Relaxed structures: P63/mmc Cd(10-10) on F-43m BP(100)

5 cells of Cd(10-10) on 8 of BP(100), with [1-21-3] along [01-1]; the film is strained by +3.2% and −4.0% in the plane and +1.2% along its normal. The learned potential PET-MAD placed the film on the substrate, for up to three pairs of terminations. DFT then relaxed up to 6 Å on each side of the interface, with the rest of the substrate held and the rest of the film rigid, and the same atoms of each slab alone.

The interface (B80Cd50P80), relaxed in r2SCAN+rVV10:
210
Lattice="0 6.4021 0 -12.8041 0 0 0 0 50.4" pbc="T T F"
P -9.602 1.593 7.373
P -3.2 1.593 7.373
P -6.401 4.794 7.373
P 0.001 4.794 7.373
B -10.731 1.6 8.843
B -8.475 1.602 8.847
B -4.329 1.6 8.843
B -2.072 1.602 8.847
B -11.676 4.803 8.847
B -7.53 4.801 8.843
B -5.274 4.803 8.847
B -1.128 4.801 8.843
P -11.203 0 9.823
P -8.001 0 9.821
P -4.801 0 9.823
P -1.599 0 9.821
P -11.202 3.201 9.821
P -8.002 3.201 9.823
P -4.8 3.201 9.821
P -1.599 3.201 9.823
B -6.401 0.044 10.977
B 0.001 0.044 10.977
B -9.602 3.245 10.977
B -6.401 3.156 10.978
B -3.2 3.245 10.977
B 0.001 3.156 10.978
B -9.602 6.357 10.978
B -3.2 6.357 10.978
P -9.602 1.6 12.089
P -6.402 1.599 12.128
P -3.2 1.6 12.089
P 0 1.599 12.128
P -9.603 4.801 12.128
P -6.401 4.801 12.089
P -3.201 4.801 12.128
P 0.001 4.801 12.089
B -11.204 1.601 13.24
B -8.003 1.601 13.24
B -4.802 1.601 13.24
B -1.601 1.601 13.24
B -11.204 4.802 13.24
B -8.003 4.802 13.24
B -4.802 4.802 13.24
B -1.601 4.802 13.24
P -11.204 0 14.372
P -8.003 0 14.372
P -4.802 0 14.372
P -1.601 0 14.372
P -11.204 3.201 14.372
P -8.003 3.201 14.372
P -4.802 3.201 14.372
P -1.601 3.201 14.372
B -9.603 0 15.503
B -6.402 0 15.503
B -3.201 0 15.503
B 0 0 15.503
B -9.603 3.201 15.503
B -6.402 3.201 15.503
B -3.201 3.201 15.503
B 0 3.201 15.503
P -9.603 1.601 16.635
P -6.402 1.601 16.635
P -3.201 1.601 16.635
P 0 1.601 16.635
P -9.603 4.802 16.635
P -6.402 4.802 16.635
P -3.201 4.802 16.635
P 0 4.802 16.635
B -11.204 1.601 17.767
B -8.003 1.601 17.767
B -4.802 1.601 17.767
B -1.601 1.601 17.767
B -11.204 4.802 17.767
B -8.003 4.802 17.767
B -4.802 4.802 17.767
B -1.601 4.802 17.767
P -11.204 0 18.899
P -8.003 0 18.899
P -4.802 0 18.899
P -1.601 0 18.899
P -11.204 3.201 18.899
P -8.003 3.201 18.899
P -4.802 3.201 18.899
P -1.601 3.201 18.899
B -9.603 0 20.03
B -6.402 0 20.03
B -3.201 0 20.03
B 0 0 20.03
B -9.603 3.201 20.03
B -6.402 3.201 20.03
B -3.201 3.201 20.03
B 0 3.201 20.03
P -9.603 1.601 21.162
P -6.402 1.601 21.162
P -3.201 1.601 21.162
P 0 1.601 21.162
P -9.603 4.802 21.162
P -6.402 4.802 21.162
P -3.201 4.802 21.162
P 0 4.802 21.162
B -11.204 1.601 22.294
B -8.003 1.601 22.294
B -4.802 1.601 22.294
B -1.601 1.601 22.294
B -11.204 4.802 22.294
B -8.003 4.802 22.294
B -4.802 4.802 22.294
B -1.601 4.802 22.294
P -11.204 0 23.426
P -8.003 0 23.426
P -4.802 0 23.426
P -1.601 0 23.426
P -11.204 3.201 23.426
P -8.003 3.201 23.426
P -4.802 3.201 23.426
P -1.601 3.201 23.426
B -3.203 3.202 24.548
B -3.205 6.397 24.546
B -12.798 0.013 24.552
B -9.601 0.001 24.572
B -6.406 0.006 24.559
B -12.799 3.191 24.553
B -9.601 3.203 24.568
B -6.403 3.186 24.559
P -0.001 4.804 25.645
P -12.777 1.602 25.725
P -9.601 1.605 25.723
P -6.424 1.594 25.734
P -3.202 1.595 25.669
P -9.599 4.8 25.706
P -6.391 4.795 25.659
P -3.207 4.8 25.682
B -4.788 1.585 26.812
B -1.609 1.596 26.796
B -11.248 4.811 26.786
B -7.948 4.793 26.794
B -4.817 4.792 26.803
B -1.585 4.806 26.764
B -11.158 1.617 26.908
B -8.043 1.602 26.916
P -1.609 3.215 27.908
P -1.592 6.38 27.936
P -4.805 3.183 27.957
P -11.213 3.286 28.023
P -8.003 3.268 28.041
P -11.187 6.349 28.007
P -7.994 6.327 28.012
P -4.781 6.38 27.97
B -12.799 0.109 29.013
B -6.38 0.098 29.033
B -0.052 3.169 29.018
B -3.195 3.338 28.964
B -9.611 3.919 28.982
B -9.595 5.734 28.968
B -3.174 6.246 29.018
B -6.383 3.086 29.063
P -0.104 1.633 30.199
P -6.451 1.57 30.294
P -3.182 4.724 30.311
Cd -2.882 1.562 30.519
Cd -5.783 4.79 30.735
Cd -0.517 4.828 30.671
P -9.618 4.868 30.705
Cd -8.586 1.335 31.585
Cd -11.115 2.401 31.779
Cd -5.001 1.222 32.42
Cd -0.991 0.768 32.608
Cd -7.874 4.765 32.641
Cd -11.367 5.377 32.639
Cd -2.978 3.288 32.767
Cd -4.9 5.197 33.993
Cd -9.657 2.237 34.203
Cd -12.54 3.245 34.246
Cd -7.191 0.684 34.367
Cd -1.942 5.174 34.515
Cd -9.711 5.239 35.116
Cd -12.129 0.329 35.158
Cd -4.757 2.36 35.163
Cd -7.233 3.77 35.237
Cd -2.038 1.623 35.26
Cd -5.963 0.077 36.985
Cd -8.524 1.357 36.985
Cd -11.085 2.638 36.985
Cd -0.842 3.918 36.985
Cd -3.403 5.199 36.985
Cd -0.842 0.717 37.856
Cd -3.403 1.998 37.856
Cd -5.963 3.278 37.856
Cd -8.524 4.559 37.856
Cd -11.085 5.839 37.856
Cd -7.244 0.716 39.743
Cd -9.805 1.996 39.743
Cd -12.366 3.277 39.743
Cd -2.123 4.557 39.743
Cd -4.684 5.838 39.743
Cd -12.364 0.071 40.423
Cd -2.121 1.351 40.423
Cd -4.681 2.632 40.423
Cd -7.242 3.912 40.423
Cd -9.803 5.192 40.423
Cd -5.96 0.067 42.582
Cd -8.521 1.347 42.582
Cd -11.082 2.628 42.582
Cd -0.838 3.908 42.582
Cd -3.399 5.189 42.582
Cd -0.835 0.701 43.098
Cd -3.396 1.981 43.098
Cd -5.957 3.261 43.098
Cd -8.518 4.542 43.098
Cd -11.078 5.822 43.098

The strained slab of P63/mmc Cd(10-10) alone (Cd50), relaxed in r2SCAN+rVV10:
50
Lattice="0 6.4021 0 -12.8041 0 0 0 0 25.6" pbc="T T F"
Cd -5.885 0.048 7.121
Cd -8.45 1.319 7.121
Cd -11.015 2.59 7.121
Cd -0.769 3.876 7.121
Cd -3.33 5.156 7.121
Cd -0.769 0.674 7.402
Cd -3.327 1.96 7.401
Cd -5.886 3.246 7.402
Cd -8.449 4.521 7.402
Cd -11.011 5.797 7.402
Cd -7.169 0.68 9.793
Cd -9.72 1.982 9.792
Cd -12.281 3.262 9.793
Cd -2.042 4.533 9.793
Cd -4.602 5.816 9.793
Cd -12.283 0.059 10.314
Cd -2.041 1.334 10.315
Cd -4.603 2.612 10.315
Cd -7.163 3.89 10.315
Cd -9.723 5.177 10.317
Cd -5.883 0.057 12.373
Cd -8.444 1.337 12.373
Cd -11.005 2.618 12.373
Cd -0.761 3.898 12.373
Cd -3.322 5.178 12.373
Cd -0.761 0.697 13.244
Cd -3.322 1.977 13.244
Cd -5.883 3.258 13.244
Cd -8.444 4.538 13.244
Cd -11.005 5.819 13.244
Cd -7.164 0.695 15.132
Cd -9.724 1.976 15.132
Cd -12.285 3.256 15.132
Cd -2.042 4.537 15.132
Cd -4.603 5.817 15.132
Cd -12.283 0.05 15.812
Cd -2.04 1.331 15.812
Cd -4.601 2.611 15.812
Cd -7.161 3.892 15.812
Cd -9.722 5.172 15.812
Cd -5.879 0.047 17.97
Cd -8.44 1.327 17.97
Cd -11.001 2.607 17.97
Cd -0.758 3.888 17.97
Cd -3.318 5.168 17.97
Cd -0.754 0.68 18.486
Cd -3.315 1.961 18.486
Cd -5.876 3.241 18.486
Cd -8.437 4.521 18.486
Cd -10.998 5.802 18.486

The interface (B80Cd50P80), relaxed in r2SCAN+rVV10:
210
Lattice="0 6.4021 0 -12.8041 0 0 0 0 48" pbc="T T F"
B -9.609 3.197 6.832
B -3.207 3.197 6.832
B -6.408 6.398 6.832
B -0.006 6.398 6.832
P -9.601 1.452 7.11
P -3.199 1.452 7.11
P -6.403 1.741 7.107
P -0.001 1.741 7.107
P -12.802 4.653 7.11
P -6.4 4.653 7.11
P -9.604 4.942 7.107
P -3.202 4.942 7.107
B -11.204 1.599 8.303
B -8 1.602 8.306
B -4.802 1.599 8.303
B -1.598 1.602 8.306
B -11.201 4.803 8.306
B -8.003 4.8 8.303
B -4.799 4.803 8.306
B -1.601 4.8 8.303
P -11.199 0 9.449
P -8.004 0 9.447
P -4.797 0 9.449
P -1.602 0 9.447
P -11.205 3.201 9.447
P -7.998 3.201 9.449
P -4.803 3.201 9.447
P -1.596 3.201 9.449
B -9.602 0.001 10.574
B -6.402 0 10.573
B -3.2 0.001 10.574
B 0 0 10.573
B -12.803 3.202 10.574
B -9.603 3.201 10.573
B -6.401 3.202 10.574
B -3.201 3.201 10.573
P -9.603 1.601 11.704
P -6.402 1.601 11.704
P -3.201 1.601 11.704
P 0 1.601 11.704
P -9.603 4.802 11.704
P -6.402 4.802 11.704
P -3.201 4.802 11.704
P 0 4.802 11.704
B -11.204 1.601 12.836
B -8.003 1.601 12.836
B -4.802 1.601 12.836
B -1.601 1.601 12.836
B -11.204 4.802 12.836
B -8.003 4.802 12.836
B -4.802 4.802 12.836
B -1.601 4.802 12.836
P -11.204 0 13.967
P -8.003 0 13.967
P -4.802 0 13.967
P -1.601 0 13.967
P -11.204 3.201 13.967
P -8.003 3.201 13.967
P -4.802 3.201 13.967
P -1.601 3.201 13.967
B -9.603 0 15.099
B -6.402 0 15.099
B -3.201 0 15.099
B 0 0 15.099
B -9.603 3.201 15.099
B -6.402 3.201 15.099
B -3.201 3.201 15.099
B 0 3.201 15.099
P -9.603 1.601 16.231
P -6.402 1.601 16.231
P -3.201 1.601 16.231
P 0 1.601 16.231
P -9.603 4.802 16.231
P -6.402 4.802 16.231
P -3.201 4.802 16.231
P 0 4.802 16.231
B -11.204 1.601 17.363
B -8.003 1.601 17.363
B -4.802 1.601 17.363
B -1.601 1.601 17.363
B -11.204 4.802 17.363
B -8.003 4.802 17.363
B -4.802 4.802 17.363
B -1.601 4.802 17.363
P -11.204 0 18.494
P -8.003 0 18.494
P -4.802 0 18.494
P -1.601 0 18.494
P -11.204 3.201 18.494
P -8.003 3.201 18.494
P -4.802 3.201 18.494
P -1.601 3.201 18.494
B -9.603 0 19.626
B -6.402 0 19.626
B -3.201 0 19.626
B 0 0 19.626
B -9.603 3.201 19.626
B -6.402 3.201 19.626
B -3.201 3.201 19.626
B 0 3.201 19.626
P -9.603 1.601 20.758
P -6.402 1.601 20.758
P -3.201 1.601 20.758
P 0 1.601 20.758
P -9.603 4.802 20.758
P -6.402 4.802 20.758
P -3.201 4.802 20.758
P 0 4.802 20.758
B -11.204 1.601 21.89
B -8.003 1.601 21.89
B -4.802 1.601 21.89
B -1.601 1.601 21.89
B -11.204 4.802 21.89
B -8.003 4.802 21.89
B -4.802 4.802 21.89
B -1.601 4.802 21.89
P -4.807 0.001 22.987
P -1.588 0.002 23.009
P -8.021 3.197 23.016
P -4.799 3.198 22.989
P -1.587 3.2 23.038
P -8.021 6.4 23.036
P -11.204 0.001 23.058
P -11.21 3.2 23.059
B -3.206 0.003 24.083
B -6.4 3.187 24.088
B -3.213 3.198 24.119
B -6.394 6.394 24.114
B -0.017 0.007 24.189
B -9.601 3.19 24.198
B -0.002 3.203 24.238
B -9.607 6.397 24.237
P -6.39 1.607 25.212
P -3.211 1.572 25.212
P -6.39 4.765 25.199
P -3.222 4.83 25.2
P -9.598 1.618 25.388
P -0.016 1.572 25.383
P -9.6 4.763 25.373
P -0.025 4.843 25.368
B -4.798 1.581 26.335
B -4.807 4.789 26.324
B -7.901 1.599 26.433
B -1.703 1.589 26.44
B -7.898 4.756 26.413
B -1.722 4.846 26.418
B -11.224 4.8 26.541
B -11.214 1.587 26.579
P -4.6 3.188 27.418
P -5.005 6.376 27.439
P -1.902 3.229 27.486
P -7.724 6.363 27.481
P -1.901 0.018 27.619
P -7.681 3.179 27.598
P -11.507 3.196 27.688
P -10.947 6.391 27.74
B -6.035 3.191 28.698
B -0.407 3.361 28.721
B -3.559 6.353 28.725
B -9.202 6.258 28.76
Cd -9.653 3.845 29.246
Cd -0.103 5.715 29.434
Cd -7.896 1.751 30.012
Cd -5.044 1.508 30.091
Cd -2.207 1.413 30.283
Cd -3.043 4.615 30.264
Cd -10.823 1.208 30.455
Cd -5.936 4.673 30.469
Cd -0.127 3.177 30.998
Cd -8.591 5.622 31.035
Cd -9.316 3.175 32.319
Cd -11.39 5.225 32.498
Cd -1.36 5.908 32.463
Cd -4.12 0.533 32.639
Cd -6.582 2.087 32.616
Cd -4.089 3.94 33.046
Cd -11.743 1.766 33.346
Cd -6.684 5.198 33.31
Cd -1.663 2.606 33.387
Cd -9.095 0.428 33.546
Cd -2.731 0.244 35.181
Cd -5.292 1.524 35.181
Cd -7.852 2.804 35.181
Cd -10.413 4.085 35.181
Cd -0.17 5.365 35.181
Cd -10.413 0.884 36.053
Cd -0.17 2.164 36.053
Cd -2.731 3.445 36.053
Cd -5.292 4.725 36.053
Cd -7.852 6.005 36.053
Cd -4.011 0.882 37.94
Cd -6.572 2.163 37.94
Cd -9.133 3.443 37.94
Cd -11.694 4.723 37.94
Cd -1.451 6.004 37.94
Cd -9.131 0.237 38.62
Cd -11.692 1.518 38.62
Cd -1.449 2.798 38.62
Cd -4.01 4.078 38.62
Cd -6.57 5.359 38.62
Cd -2.727 0.234 40.778
Cd -5.288 1.514 40.778
Cd -7.849 2.794 40.778
Cd -10.41 4.075 40.778
Cd -0.166 5.355 40.778
Cd -10.406 0.867 41.294
Cd -0.163 2.147 41.294
Cd -2.724 3.428 41.294
Cd -5.285 4.708 41.294
Cd -7.846 5.989 41.294
